Relaxed structures: P63/mmc Hf3Al3C5(0001) on I4/mmm TiAl3(001)

14 cells of Hf3Al3C5(0001) on 9 of TiAl3(001), with [10-10] along [100]; the film is strained by +3.5% and −4.8% in the plane and +0.6% along its normal. The learned potential PET-MAD placed the film on the substrate, for up to three pairs of terminations. DFT then relaxed up to 6 Å on each side of the interface, with the rest of the substrate held and the rest of the film rigid, and the same atoms of each slab alone.

The interface (123 Al, 70 C, 42 Hf and 27 Ti atoms), relaxed in r2SCAN+rVV10:
262
Lattice="-11.4469 0 0 -3.8156 -11.4469 0 0 0 38.4" pbc="T T F"
Al -13.357 -11.445 6.728
Al -9.541 -11.445 6.728
Al -5.726 -11.445 6.728
Al -11.447 -9.539 6.728
Al -7.631 -9.539 6.728
Al -3.816 -9.539 6.728
Al -13.357 -7.629 6.728
Al -9.541 -7.629 6.728
Al -5.726 -7.629 6.728
Al -11.447 -5.723 6.728
Al -7.631 -5.723 6.728
Al -3.816 -5.723 6.728
Al -9.541 -3.814 6.728
Al -5.726 -3.814 6.728
Al -1.91 -3.814 6.728
Al -11.447 -1.907 6.728
Al -7.631 -1.907 6.728
Al -3.816 -1.907 6.728
Al -13.355 -9.539 8.827
Al -9.54 -9.539 8.827
Al -5.724 -9.539 8.827
Ti -11.446 -7.633 8.768
Ti -7.63 -7.633 8.768
Ti -3.815 -7.633 8.768
Al -9.54 -5.724 8.827
Al -5.724 -5.724 8.827
Al -1.908 -5.724 8.827
Ti -11.446 -3.817 8.768
Ti -7.63 -3.817 8.768
Ti -3.815 -3.817 8.768
Al -9.54 -1.908 8.827
Al -5.724 -1.908 8.827
Al -1.908 -1.908 8.827
Ti -11.446 -0.001 8.768
Ti -7.63 -0.001 8.768
Ti -3.815 -0.001 8.768
Al -11.447 -9.54 10.914
Al -7.631 -9.54 10.914
Al -3.816 -9.54 10.914
Al -13.355 -7.631 10.913
Al -9.54 -7.631 10.913
Al -5.724 -7.631 10.913
Al -11.447 -5.724 10.914
Al -7.632 -5.724 10.914
Al -3.816 -5.724 10.914
Al -9.54 -3.815 10.913
Al -5.724 -3.815 10.913
Al -1.908 -3.815 10.913
Al -11.447 -1.909 10.914
Al -7.631 -1.909 10.914
Al -3.816 -1.909 10.914
Al -9.54 0 10.913
Al -5.724 0 10.913
Al -1.908 0 10.913
Al -7.648 -11.432 13.017
Ti -9.548 -9.528 13.047
Ti -5.735 -9.531 13.029
Al -3.814 -7.65 13.029
Ti -13.352 -5.74 13.024
Ti -5.73 -5.723 13.034
Al -3.821 -3.825 13.005
Ti -5.727 -1.91 13.034
Ti -1.918 -1.904 13.016
Ti -13.344 -9.563 13.055
Al -11.444 -7.637 13.058
Al -7.651 -7.61 13.057
Ti -9.549 -5.707 13.066
Al -11.45 -3.813 13.053
Al -7.636 -3.811 13.085
Ti -9.54 -1.916 13.07
Al -11.445 -0.007 13.052
Al -7.625 -0.012 13.08
Al -5.758 -11.408 15.107
Al -7.667 -9.479 15.145
Al -5.721 -7.596 15.137
Al -3.812 -5.753 15.094
Al -1.933 -3.84 15.104
Al -3.849 -1.899 15.062
Al -9.514 -11.43 15.194
Al -11.441 -9.58 15.213
Al -3.8 -9.579 15.172
Al -13.357 -7.724 15.15
Al -9.559 -7.571 15.227
Al -11.451 -5.726 15.187
Al -7.652 -5.677 15.232
Al -9.563 -3.795 15.249
Al -5.687 -3.811 15.178
Al -11.465 -1.912 15.184
Al -9.537 -0.071 15.218
Al -7.607 -1.924 15.252
Al -5.74 -9.448 17.049
Al -1.968 -5.85 17.024
Al -2.068 -1.866 16.956
Al -5.582 -5.718 17.176
Ti -3.706 -3.904 17.244
Ti -7.566 -11.25 17.28
Al -9.499 -9.422 17.262
Ti -3.797 -7.789 17.335
Ti -11.576 -7.723 17.333
Al -5.459 -1.884 17.278
Al -13.389 -9.808 17.357
Ti -7.572 -7.417 17.381
Al -9.705 -5.618 17.448
Ti -11.761 -3.767 17.373
Ti -7.432 -3.76 17.438
Ti -7.443 -0.117 17.401
Ti -0.221 -0.098 17.395
Al -9.621 -1.977 17.453
Al -5.408 -10.177 19.583
Al -8.235 -8.675 19.641
Al -5.195 -6.902 19.598
Al -7.948 -5.375 19.626
Al -2.125 -5.247 19.609
Al -4.984 -3.636 19.617
Al -7.683 -1.986 19.635
Al -1.85 -1.989 19.575
Al -4.724 -0.444 19.648
Al -11.203 -10.047 19.67
Al -13.796 -8.485 19.664
Al -10.798 -6.835 19.729
Al -10.47 -3.615 19.681
Al -10.206 -0.309 19.662
C -7.104 -7.024 20.348
C -6.876 -3.703 20.338
C -0.726 -0.362 20.341
C -7.344 -10.28 20.403
C -4.303 -8.515 20.387
C -4.065 -5.247 20.448
C -12.441 -3.637 20.366
C -6.6 -0.365 20.415
C -12.74 -6.875 20.5
C -3.804 -2.031 20.488
C -13.049 -10.133 20.573
C -10.063 -8.538 20.57
C -9.759 -5.272 20.584
C -9.499 -1.982 20.567
Hf -3.486 -10.109 21.93
Hf -6.234 -8.517 21.904
Hf -3.227 -6.839 21.924
Hf -5.953 -5.229 21.917
Hf -2.979 -3.593 21.921
Hf -5.687 -1.953 21.941
Hf -11.386 -1.944 21.924
Hf -2.708 -0.349 21.912
Hf -9.25 -10.148 21.95
Hf -11.96 -8.499 21.984
Hf -8.971 -6.902 21.967
Hf -11.675 -5.225 21.952
Hf -8.693 -3.623 21.96
Hf -8.423 -0.331 21.966
C -11.132 -10.167 23.229
C -5.417 -10.175 23.169
C -8.124 -8.553 23.202
C -13.875 -8.519 23.214
C -10.86 -6.886 23.232
C -5.149 -6.902 23.169
C -7.848 -5.273 23.207
C -2.148 -5.255 23.198
C -10.591 -3.616 23.212
C -4.881 -3.634 23.18
C -7.583 -1.996 23.214
C -1.869 -1.997 23.177
C -4.599 -0.374 23.192
C -10.329 -0.348 23.207
Hf -13.044 -10.163 24.585
Hf -7.315 -10.177 24.564
Hf -10.041 -8.538 24.586
Hf -4.321 -8.53 24.563
Hf -12.77 -6.891 24.581
Hf -7.041 -6.909 24.561
Hf -9.77 -5.263 24.585
Hf -4.048 -5.262 24.568
Hf -12.496 -3.622 24.563
Hf -6.771 -3.636 24.566
Hf -9.501 -1.99 24.581
Hf -3.772 -1.996 24.574
Hf -6.5 -0.363 24.576
Hf -0.778 -0.354 24.558
C -9.22 -10.17 25.914
C -3.496 -10.17 25.914
C -11.945 -8.535 25.914
C -6.221 -8.535 25.914
C -8.947 -6.9 25.914
C -3.224 -6.9 25.914
C -11.672 -5.264 25.914
C -5.949 -5.264 25.914
C -8.674 -3.629 25.914
C -2.951 -3.629 25.914
C -11.4 -1.994 25.914
C -5.676 -1.994 25.914
C -8.402 -0.359 25.914
C -2.678 -0.359 25.914
Hf -11.127 -10.2 27.211
Hf -5.403 -10.2 27.211
Hf -13.852 -8.565 27.211
Hf -8.129 -8.565 27.211
Hf -10.854 -6.929 27.211
Hf -5.131 -6.929 27.211
Hf -7.856 -5.294 27.211
Hf -2.133 -5.294 27.211
Hf -10.582 -3.659 27.211
Hf -4.858 -3.659 27.211
Hf -7.584 -2.023 27.211
Hf -1.86 -2.023 27.211
Hf -10.309 -0.388 27.211
Hf -4.586 -0.388 27.211
C -13.027 -10.17 28.61
C -7.303 -10.17 28.61
C -10.029 -8.534 28.61
C -4.305 -8.534 28.61
C -12.754 -6.899 28.61
C -7.031 -6.899 28.61
C -9.756 -5.264 28.61
C -4.033 -5.264 28.61
C -12.482 -3.628 28.61
C -6.758 -3.628 28.61
C -9.483 -1.993 28.61
C -3.76 -1.993 28.61
C -6.486 -0.358 28.61
C -0.762 -0.358 28.61
Al -9.205 -10.178 29.515
Al -3.481 -10.178 29.515
Al -11.93 -8.542 29.515
Al -6.207 -8.542 29.515
Al -8.932 -6.907 29.515
Al -3.209 -6.907 29.515
Al -11.658 -5.272 29.515
Al -5.934 -5.272 29.515
Al -8.66 -3.637 29.515
Al -2.936 -3.637 29.515
Al -11.385 -2.001 29.515
Al -5.662 -2.001 29.515
Al -8.387 -0.366 29.515
Al -2.664 -0.366 29.515
C -9.203 -10.208 31.478
C -3.48 -10.208 31.478
C -11.928 -8.572 31.478
C -6.205 -8.572 31.478
C -8.931 -6.937 31.478
C -3.207 -6.937 31.478
C -11.656 -5.302 31.478
C -5.933 -5.302 31.478
C -8.658 -3.667 31.478
C -2.934 -3.667 31.478
C -11.383 -2.031 31.478
C -5.66 -2.031 31.478
C -8.385 -0.396 31.478
C -2.662 -0.396 31.478
Al -13.023 -10.136 31.705
Al -7.3 -10.136 31.705
Al -10.025 -8.501 31.705
Al -4.301 -8.501 31.705
Al -12.75 -6.866 31.705
Al -7.027 -6.866 31.705
Al -9.752 -5.231 31.705
Al -4.029 -5.231 31.705
Al -12.478 -3.595 31.705
Al -6.754 -3.595 31.705
Al -9.48 -1.96 31.705
Al -3.756 -1.96 31.705
Al -6.482 -0.325 31.705
Al -0.758 -0.325 31.705

The strained slab of P63/mmc Hf3Al3C5(0001) alone (42 Al, 70 C and 42 Hf atoms), relaxed in r2SCAN+rVV10:
154
Lattice="-11.4469 0 0 -3.8156 -11.4469 0 0 0 25.6" pbc="T T F"
Al -11.174 -10.19 6.792
Al -5.449 -10.19 6.792
Al -13.899 -8.555 6.792
Al -8.176 -8.554 6.793
Al -10.901 -6.919 6.792
Al -5.178 -6.919 6.791
Al -7.902 -5.283 6.791
Al -2.179 -5.284 6.792
Al -10.628 -3.648 6.792
Al -4.906 -3.649 6.791
Al -7.63 -2.014 6.79
Al -1.907 -2.014 6.792
Al -10.356 -0.379 6.791
Al -4.633 -0.379 6.793
C -13.079 -10.221 7.443
C -7.355 -10.222 7.44
C -10.08 -8.586 7.443
C -4.357 -8.586 7.442
C -12.806 -6.951 7.442
C -7.082 -6.95 7.444
C -9.807 -5.315 7.442
C -4.084 -5.315 7.443
C -12.533 -3.68 7.443
C -6.81 -3.679 7.447
C -9.535 -2.045 7.444
C -3.812 -2.045 7.442
C -6.537 -0.41 7.442
C -0.814 -0.41 7.443
Hf -3.249 -6.871 9.05
Hf -8.699 -3.6 9.05
Hf -2.977 -3.601 9.05
Hf -11.425 -1.966 9.05
Hf -5.703 -1.967 9.05
Hf -8.427 -0.331 9.05
Hf -9.245 -10.142 9.05
Hf -3.521 -10.142 9.05
Hf -11.97 -8.507 9.05
Hf -6.246 -8.506 9.05
Hf -8.972 -6.871 9.05
Hf -11.698 -5.236 9.05
Hf -5.974 -5.236 9.05
Hf -2.704 -0.33 9.05
C -11.156 -10.184 10.266
C -5.433 -10.184 10.266
C -13.881 -8.549 10.266
C -8.158 -8.549 10.266
C -10.883 -6.914 10.266
C -5.16 -6.914 10.267
C -7.885 -5.279 10.267
C -2.162 -5.278 10.266
C -10.611 -3.643 10.267
C -4.887 -3.643 10.267
C -7.613 -2.008 10.267
C -1.889 -2.008 10.266
C -10.338 -0.373 10.267
C -4.614 -0.372 10.266
Hf -13.057 -10.185 11.648
Hf -7.334 -10.185 11.648
Hf -10.059 -8.55 11.648
Hf -4.336 -8.55 11.648
Hf -12.785 -6.915 11.648
Hf -7.061 -6.914 11.648
Hf -9.787 -5.279 11.648
Hf -4.064 -5.279 11.648
Hf -12.512 -3.644 11.648
Hf -6.789 -3.644 11.648
Hf -9.514 -2.009 11.648
Hf -3.791 -2.009 11.648
Hf -6.517 -0.374 11.648
Hf -0.793 -0.374 11.648
C -9.239 -10.191 12.986
C -3.516 -10.191 12.986
C -11.965 -8.556 12.986
C -6.242 -8.556 12.986
C -8.967 -6.921 12.986
C -3.244 -6.921 12.986
C -11.692 -5.285 12.986
C -5.969 -5.285 12.986
C -8.694 -3.65 12.986
C -2.971 -3.65 12.986
C -11.42 -2.015 12.986
C -5.696 -2.015 12.986
C -8.422 -0.38 12.986
C -2.698 -0.38 12.986
Hf -11.147 -10.221 14.282
Hf -5.423 -10.221 14.282
Hf -13.872 -8.585 14.282
Hf -8.149 -8.585 14.282
Hf -10.874 -6.95 14.282
Hf -5.151 -6.95 14.282
Hf -7.876 -5.315 14.282
Hf -2.153 -5.315 14.282
Hf -10.602 -3.679 14.282
Hf -4.878 -3.679 14.282
Hf -7.604 -2.044 14.282
Hf -1.88 -2.044 14.282
Hf -10.329 -0.409 14.282
Hf -4.606 -0.409 14.282
C -13.047 -10.19 15.681
C -7.323 -10.19 15.681
C -10.049 -8.555 15.681
C -4.325 -8.555 15.681
C -12.774 -6.92 15.681
C -7.051 -6.92 15.681
C -9.776 -5.285 15.681
C -4.053 -5.285 15.681
C -12.502 -3.649 15.681
C -6.778 -3.649 15.681
C -9.504 -2.014 15.681
C -3.78 -2.014 15.681
C -6.505 -0.379 15.681
C -0.782 -0.379 15.681
Al -9.225 -10.198 16.587
Al -3.501 -10.198 16.587
Al -11.95 -8.563 16.587
Al -6.227 -8.563 16.587
Al -8.952 -6.928 16.587
Al -3.229 -6.928 16.587
Al -11.678 -5.293 16.587
Al -5.954 -5.293 16.587
Al -8.68 -3.657 16.587
Al -2.956 -3.657 16.587
Al -11.405 -2.022 16.587
Al -5.682 -2.022 16.587
Al -8.407 -0.387 16.587
Al -2.684 -0.387 16.587
C -9.223 -10.228 18.549
C -3.5 -10.228 18.549
C -11.949 -8.593 18.549
C -6.225 -8.593 18.549
C -8.95 -6.958 18.549
C -3.227 -6.958 18.549
C -11.676 -5.323 18.549
C -5.952 -5.323 18.549
C -8.678 -3.687 18.549
C -2.954 -3.687 18.549
C -11.403 -2.052 18.549
C -5.68 -2.052 18.549
C -8.405 -0.417 18.549
C -2.682 -0.417 18.549
Al -13.043 -10.157 18.776
Al -7.319 -10.157 18.776
Al -10.045 -8.522 18.776
Al -4.322 -8.522 18.776
Al -12.77 -6.887 18.776
Al -7.047 -6.887 18.776
Al -9.772 -5.252 18.776
Al -4.049 -5.252 18.776
Al -12.498 -3.616 18.776
Al -6.774 -3.616 18.776
Al -9.5 -1.981 18.776
Al -3.776 -1.981 18.776
Al -6.502 -0.346 18.776
Al -0.778 -0.346 18.776

The interface (123 Al, 70 C, 42 Hf and 27 Ti atoms), relaxed in r2SCAN+rVV10:
262
Lattice="-11.4469 0 0 -3.8156 -11.4469 0 0 0 38.4" pbc="T T F"
Al -11.449 -7.636 6.612
Al -7.633 -7.636 6.612
Al -3.818 -7.636 6.612
Al -11.449 -3.82 6.612
Al -7.633 -3.82 6.612
Al -3.818 -3.82 6.612
Al -7.633 -0.005 6.612
Al -3.818 -0.005 6.612
Al -0.002 -0.005 6.612
Ti -13.357 -9.545 6.717
Ti -9.541 -9.545 6.717
Ti -5.726 -9.545 6.717
Ti -9.541 -5.729 6.717
Ti -5.726 -5.729 6.717
Ti -1.91 -5.729 6.717
Ti -9.541 -1.913 6.717
Ti -5.726 -1.913 6.717
Ti -1.91 -1.913 6.717
Al -11.448 -9.538 8.762
Al -7.633 -9.538 8.762
Al -3.817 -9.538 8.762
Al -13.358 -7.633 8.761
Al -9.543 -7.633 8.761
Al -5.727 -7.633 8.761
Al -11.448 -5.723 8.762
Al -7.633 -5.723 8.762
Al -3.817 -5.723 8.762
Al -9.543 -3.817 8.761
Al -5.727 -3.817 8.761
Al -1.911 -3.817 8.761
Al -11.448 -1.907 8.762
Al -7.633 -1.907 8.762
Al -3.817 -1.907 8.762
Al -9.543 -0.002 8.761
Al -5.727 -0.002 8.761
Al -1.912 -0.002 8.761
Al -13.356 -9.539 10.9
Al -9.54 -9.539 10.9
Al -5.725 -9.539 10.9
Al -9.54 -5.723 10.9
Al -5.725 -5.723 10.9
Al -1.909 -5.723 10.9
Al -9.54 -1.908 10.9
Al -5.725 -1.908 10.9
Al -1.909 -1.908 10.9
Ti -11.447 -7.631 10.963
Ti -7.632 -7.631 10.963
Ti -3.816 -7.631 10.963
Ti -11.447 -3.816 10.963
Ti -7.632 -3.816 10.963
Ti -3.816 -3.816 10.963
Ti -7.632 0 10.963
Ti -3.816 0 10.963
Ti 0 0 10.963
Al -13.354 -11.442 13.076
Al -5.721 -11.446 13.085
Al -11.447 -9.536 13.074
Al -7.634 -9.55 13.082
Al -3.809 -9.532 13.085
Al -13.354 -7.62 13.073
Al -9.535 -7.634 13.071
Al -5.724 -7.635 13.09
Al -11.441 -5.713 13.07
Al -7.631 -5.731 13.083
Al -3.817 -5.72 13.089
Al -9.536 -3.813 13.073
Al -5.723 -3.823 13.09
Al -1.909 -3.807 13.079
Al -11.438 -1.898 13.075
Al -7.631 -1.913 13.082
Al -3.821 -1.912 13.085
Al -5.72 -0.007 13.078
Al -11.437 -7.614 15.132
Al -11.425 -3.792 15.147
Al -7.627 -0.003 15.142
Al -15.233 -11.43 15.175
Ti -9.566 -9.558 15.2
Ti -5.716 -9.552 15.221
Ti -13.32 -9.509 15.225
Al -7.647 -7.659 15.168
Al -3.8 -7.616 15.187
Ti -13.334 -5.686 15.189
Ti -9.54 -5.727 15.212
Al -7.638 -3.838 15.159
Al -3.826 -3.812 15.201
Ti -9.509 -1.898 15.241
Ti -5.757 -1.934 15.239
Ti -1.894 -1.895 15.194
Al -3.834 -0.019 15.19
Ti -5.74 -5.751 15.267
Al -5.725 -11.436 17.192
Al -7.669 -9.566 17.238
Al -11.424 -9.534 17.212
Al -9.552 -7.655 17.242
Al -5.726 -7.663 17.249
Al -13.332 -7.579 17.219
Al -11.442 -5.699 17.191
Al -1.897 -3.78 17.18
Al -11.449 -1.883 17.214
Al -7.627 -1.924 17.247
Al -13.361 -11.415 17.326
Al -3.785 -9.524 17.264
Al -7.687 -5.753 17.253
Al -3.757 -5.714 17.299
Al -5.697 -3.851 17.314
Al -9.567 -3.804 17.3
Al -3.794 -1.907 17.281
Al -5.705 -0.032 17.269
Al -14.236 -10 19.735
Al -8.446 -10.035 19.75
Al -11.186 -8.363 19.712
Al -8.175 -6.774 19.733
Al -2.504 -6.717 19.746
Al -10.958 -5.117 19.733
Al -7.876 -3.496 19.687
Al -10.705 -1.844 19.729
Al -4.876 -1.823 19.746
Al -7.608 -0.177 19.679
Al -5.481 -8.353 19.762
Al -5.157 -5.05 19.762
Al -2.25 -3.469 19.764
Al -1.973 -0.207 19.765
C -13.1 -8.386 20.546
C -9.821 -3.483 20.521
C -6.812 -1.841 20.525
C -9.552 -0.211 20.513
C -10.362 -10.012 20.564
C -4.667 -10.004 20.614
C -7.373 -8.374 20.634
C -10.095 -6.748 20.559
C -4.377 -6.72 20.626
C -12.841 -5.115 20.604
C -7.085 -5.112 20.575
C -1.132 -1.843 20.619
C -4.098 -3.459 20.668
C -3.832 -0.195 20.662
Hf -12.266 -9.978 22.02
Hf -9.263 -8.341 22.037
Hf -3.555 -8.335 22.036
Hf -11.998 -6.711 22.033
Hf -6.269 -6.697 22.048
Hf -8.993 -5.072 22.018
Hf -11.736 -3.443 22.026
Hf -8.724 -1.8 22.002
Hf -11.465 -0.167 22.023
Hf -5.716 -0.155 22.047
Hf -6.548 -9.974 22.055
Hf -3.275 -5.066 22.065
Hf -5.989 -3.421 22.052
Hf -3.006 -1.798 22.067
C -14.169 -10.002 23.312
C -8.455 -9.999 23.331
C -11.18 -8.374 23.309
C -5.45 -8.362 23.333
C -8.182 -6.725 23.321
C -2.448 -6.734 23.329
C -10.901 -5.103 23.311
C -5.185 -5.091 23.334
C -7.913 -3.457 23.303
C -2.174 -3.461 23.341
C -10.625 -1.829 23.305
C -4.915 -1.823 23.334
C -7.641 -0.195 23.298
C -1.903 -0.187 23.338
Hf -10.357 -10.004 24.679
Hf -4.628 -10.003 24.68
Hf -13.082 -8.376 24.674
Hf -7.355 -8.363 24.685
Hf -10.08 -6.733 24.675
Hf -4.358 -6.731 24.686
Hf -12.802 -5.1 24.682
Hf -7.086 -5.095 24.679
Hf -9.808 -3.465 24.667
Hf -4.083 -3.456 24.693
Hf -6.816 -1.826 24.677
Hf -1.081 -1.827 24.68
Hf -9.54 -0.198 24.666
Hf -3.811 -0.185 24.692
C -12.256 -10.002 26.03
C -6.532 -10.002 26.03
C -9.258 -8.367 26.03
C -3.534 -8.367 26.03
C -11.983 -6.732 26.03
C -6.26 -6.732 26.03
C -8.985 -5.097 26.03
C -3.262 -5.097 26.03
C -11.711 -3.462 26.03
C -5.987 -3.462 26.03
C -8.713 -1.826 26.03
C -2.989 -1.826 26.03
C -11.438 -0.191 26.03
C -5.715 -0.191 26.03
Hf -14.163 -10.032 27.326
Hf -8.44 -10.032 27.326
Hf -11.165 -8.397 27.326
Hf -5.441 -8.397 27.326
Hf -8.167 -6.761 27.326
Hf -2.443 -6.761 27.326
Hf -10.892 -5.126 27.326
Hf -5.169 -5.126 27.326
Hf -7.894 -3.491 27.326
Hf -2.171 -3.491 27.326
Hf -10.62 -1.856 27.326
Hf -4.896 -1.856 27.326
Hf -7.622 -0.22 27.326
Hf -1.898 -0.22 27.326
C -10.339 -10.002 28.726
C -4.616 -10.002 28.726
C -13.065 -8.367 28.726
C -7.341 -8.367 28.726
C -10.067 -6.731 28.726
C -4.343 -6.731 28.726
C -12.792 -5.096 28.726
C -7.069 -5.096 28.726
C -9.794 -3.461 28.726
C -4.071 -3.461 28.726
C -6.796 -1.825 28.726
C -1.073 -1.825 28.726
C -9.522 -0.19 28.726
C -3.798 -0.19 28.726
Al -12.241 -10.01 29.631
Al -6.518 -10.01 29.631
Al -9.243 -8.375 29.631
Al -3.519 -8.375 29.631
Al -11.968 -6.739 29.631
Al -6.245 -6.739 29.631
Al -8.97 -5.104 29.631
Al -3.247 -5.104 29.631
Al -11.696 -3.469 29.631
Al -5.972 -3.469 29.631
Al -8.698 -1.833 29.631
Al -2.974 -1.833 29.631
Al -11.423 -0.198 29.631
Al -5.7 -0.198 29.631
C -12.239 -10.04 31.593
C -6.516 -10.04 31.593
C -9.241 -8.405 31.593
C -3.518 -8.405 31.593
C -11.967 -6.769 31.593
C -6.243 -6.769 31.593
C -8.969 -5.134 31.593
C -3.245 -5.134 31.593
C -11.694 -3.499 31.593
C -5.971 -3.499 31.593
C -8.696 -1.863 31.593
C -2.973 -1.863 31.593
C -11.422 -0.228 31.593
C -5.698 -0.228 31.593
Al -10.336 -9.969 31.82
Al -4.612 -9.969 31.82
Al -13.061 -8.333 31.82
Al -7.338 -8.333 31.82
Al -10.063 -6.698 31.82
Al -4.34 -6.698 31.82
Al -12.789 -5.063 31.82
Al -7.065 -5.063 31.82
Al -9.791 -3.428 31.82
Al -4.067 -3.428 31.82
Al -6.793 -1.792 31.82
Al -1.069 -1.792 31.82
Al -9.518 -0.157 31.82
Al -3.795 -0.157 31.82
